Relaxed surfaces of Mn2C (Pbcn)

Miller indices refer to the conventional cell with roughly a = 4.5 Å, b = 5.7 Å, c = 4.9 Å. A slab's termination, or an adsorbate's site, needn't be the most stable one. Unless it was free, the lattice is the bulk crystal's, which may come from another functional.

A (111) slab (16 C and 32 Mn atoms, net moment 90.9 μB), relaxed in r2SCAN:
48
Lattice="6.7103 0 0 3.0154 6.5359 0 0 0 25.44" pbc="T T F"
Mn 3.414 4.085 7.195
Mn 7.484 3.784 7.713
Mn 5.377 1.992 7.87
C 7.322 1.85 7.979
C 8.775 5.306 8.004
Mn 2.506 1.707 8.378
Mn 3.548 6.519 8.475
C 5.513 6.276 8.646
C 3.941 3.012 8.766
Mn 7.414 6.25 9.032
Mn 5.277 4.419 9.273
Mn 2.599 4.175 9.708
Mn 7.138 2.354 10.016
Mn 4.454 2.152 10.469
Mn 2.316 0.323 10.639
C 4.281 0.25 10.946
C 5.803 3.496 10.968
Mn 6.239 0.002 11.158
Mn 7.189 4.846 11.343
C 0.923 1.334 11.621
C 2.428 4.608 11.62
Mn 4.387 4.51 11.925
Mn 2.256 2.707 12.156
Mn 6.299 2.45 12.572
Mn 4.106 0.677 12.868
Mn 1.438 0.42 13.284
Mn 9.034 5.153 13.515
C 2.772 1.792 13.819
C 4.283 5.055 13.82
Mn 6.231 4.816 14.097
Mn 4.167 3.124 14.282
C 6.124 2.876 14.494
C 7.618 6.166 14.472
Mn 1.379 2.804 14.801
Mn 5.951 0.975 14.971
Mn 3.267 0.773 15.424
Mn 4.111 5.488 15.732
Mn 8.143 5.243 16.167
Mn 6.006 3.412 16.408
C 6.464 0.114 16.674
C 7.908 3.386 16.794
Mn 3.162 3.143 16.965
Mn 1.189 1.419 17.062
C 4.646 4.356 17.436
C 3.083 1.277 17.461
Mn 5.029 1.135 17.57
Mn 5.936 5.878 17.727
Mn 3.296 5.577 18.245

A (121) slab (20 C and 40 Mn atoms, net moment 114.2 μB), relaxed in r2SCAN with the first 24 atoms held:
60
Lattice="6.7103 0 0 -0.6795 8.726 0 0 0 24.2242" pbc="T T F"
C 3.939 3.23 10.535
C 2.092 5.496 10.636
Mn 2.323 0.042 11.439
Mn 0.411 2.197 11.519
Mn 5.273 4.35 11.485
Mn 3.491 6.615 11.473
C 5.447 6.316 11.61
C 3.599 8.582 11.71
Mn 4.452 1.822 11.835
Mn 2.605 3.975 11.801
Mn 5.555 8.283 11.847
Mn 0.692 6.13 11.881
C 0.924 0.676 12.684
C 5.787 2.942 12.785
Mn 2.258 1.796 13.635
Mn 0.475 4.061 13.623
Mn 5.338 6.214 13.589
Mn 3.426 8.369 13.669
C 2.431 3.762 13.759
C 0.584 6.029 13.86
Mn 6.3 1.422 13.95
Mn 4.387 3.577 14.031
Mn 2.54 5.73 13.996
Mn 0.757 7.995 13.984
Mn 3.569 3.037 7.085
C 5.516 2.788 7.194
Mn 1.695 5.179 7.195
Mn 5.345 0.836 7.265
C 3.631 4.983 7.256
Mn -0.226 7.326 7.252
Mn 2.606 0.34 7.466
Mn 0.727 2.57 7.572
Mn 5.517 4.678 7.632
Mn 3.756 6.875 7.639
C 0.222 5.779 8.392
C 5.097 8.057 8.466
Mn 0.493 0.467 9.29
Mn 5.352 2.624 9.297
Mn 1.572 6.907 9.341
Mn 3.445 4.752 9.357
C 2.445 0.153 9.481
Mn 2.561 2.126 9.606
C 0.606 2.43 9.585
Mn 0.746 4.385 9.705
Mn 5.619 6.562 9.667
Mn 3.715 8.703 9.728
C 2.822 0.46 14.907
C 3.945 6.889 14.903
Mn 4.211 1.523 15.718
Mn 2.334 3.655 15.739
Mn 5.354 8.047 15.697
Mn 0.411 5.902 15.766
C 6.082 1.22 16.029
C 4.221 3.418 16.133
Mn 4.485 5.375 16.056
Mn 2.493 7.627 16.072
Mn 1.301 0.94 16.17
Mn 6.155 3.146 16.185
C 0.488 7.693 16.275
C 0.835 4.323 16.589

A (110) slab (12 C and 24 Mn atoms, net moment 69.2 μB), relaxed in r2SCAN:
36
Lattice="4.9794 0 0 0 7.1979 0 0 0 23.8337" pbc="T T F"
Mn 2.855 1.518 7.136
Mn 4.614 5.116 7.136
C 1.167 0.768 7.829
C 1.323 4.367 7.829
Mn 0.416 2.615 8.038
Mn 2.074 6.214 8.038
Mn 4.528 0.205 8.754
Mn 2.941 3.804 8.754
C 3.719 2 8.899
C 3.75 5.599 8.899
Mn 2.06 1.242 9.682
Mn 0.43 4.841 9.682
Mn 4.567 2.336 10.652
Mn 2.902 5.934 10.652
C 1.237 1.591 11.451
Mn 2.079 3.393 11.485
C 1.252 5.19 11.451
Mn 0.41 6.992 11.485
Mn 2.9 0.993 12.349
Mn 4.569 4.592 12.349
C 3.742 2.796 12.383
C 3.727 6.395 12.383
Mn 0.412 2.051 13.182
Mn 2.077 5.65 13.182
Mn 2.92 3.145 14.151
Mn 4.549 6.744 14.151
C 1.26 2.387 14.935
C 1.23 5.986 14.935
Mn 2.039 0.583 15.08
Mn 0.451 4.182 15.08
Mn 4.563 1.772 15.796
Mn 2.906 5.371 15.796
C 3.657 0.02 16.005
C 3.812 3.619 16.005
Mn 2.124 2.869 16.698
Mn 0.366 6.468 16.698

A (221) slab (28 C and 56 Mn atoms, net moment 159.7 μB), relaxed in r2SCAN:
84
Lattice="7.1979 0 0 -2.8111 10.5598 0 0 0 26.8803" pbc="T T F"
Mn 2.255 9.96 7.277
Mn -1.275 6.866 8.217
Mn 3.749 1.448 8.33
C -2.031 8.681 8.328
Mn -0.207 9.49 8.337
C 1.925 0.751 8.411
C 5.673 0.87 8.424
C 1.533 8.535 8.377
Mn -2.623 10.494 8.677
Mn 1.236 2.527 8.775
Mn 2.407 5.187 8.755
Mn 3.406 7.924 8.809
Mn 1.015 7.316 9.785
Mn 5.959 2.128 9.882
Mn -0.204 4.741 9.891
Mn 2.062 9.997 9.855
C 5.189 3.916 9.989
C 1.589 3.942 10.098
C -0.791 6.609 10.16
C 2.811 6.607 10.167
Mn 4.613 5.796 10.3
Mn 3.408 3.185 10.435
Mn -1.559 8.45 10.364
Mn 2.284 0.534 10.467
Mn 6.993 0.064 11.504
Mn 0.99 2.69 11.517
Mn 2.054 5.32 11.458
Mn 3.119 7.976 11.567
C 2.772 1.898 11.825
C 6.4 1.927 11.814
C -1.229 9.8 11.773
C 2.393 9.81 11.782
Mn 4.587 1.129 12
Mn 5.637 3.75 12.011
Mn -0.46 6.415 12.103
Mn 0.59 9.041 12.096
Mn 2.042 0.605 13.13
Mn 3.117 3.289 13.196
Mn 4.183 5.914 13.167
Mn -1.816 8.532 13.158
C -1.215 5.128 13.394
C 2.376 5.115 13.4
C -0.021 7.767 13.486
C 3.587 7.781 13.481
Mn 0.581 4.363 13.723
Mn 1.78 6.982 13.714
Mn 2.845 9.606 13.684
Mn 6.731 1.731 13.75
Mn 5.372 3.855 14.784
Mn -0.775 6.48 14.778
Mn 4.186 1.207 14.88
Mn 0.325 9.146 14.869
C 2.373 0.408 15.066
C 6.001 0.437 15.055
C -0.007 3.095 15.108
C 3.569 3.085 15.099
Mn 2.843 4.919 15.313
Mn 1.781 2.272 15.377
Mn 3.909 7.576 15.423
Mn -2.226 10.205 15.363
Mn 6.489 1.802 16.413
Mn 2.555 9.71 16.445
Mn 0.324 4.445 16.516
Mn 1.35 7.099 16.581
C -0.445 6.286 16.72
C 3.152 6.288 16.713
C 4.373 8.954 16.782
C 0.774 8.979 16.891
Mn 2.815 0.208 16.998
Mn 3.901 2.898 17.026
Mn -1.032 8.154 16.99
Mn 4.947 5.58 17.095
Mn 2.557 4.972 18.071
Mn 3.556 7.709 18.125
Mn -2.472 10.369 18.106
Mn 1.388 2.401 18.203
C 3.101 1.466 18.457
C -0.349 1.585 18.47
Mn 6.17 3.405 18.543
C 4.43 4.36 18.504
Mn 5.025 0.888 18.551
C 0.795 4.215 18.552
Mn 0.04 6.03 18.663
Mn 3.707 2.935 19.603
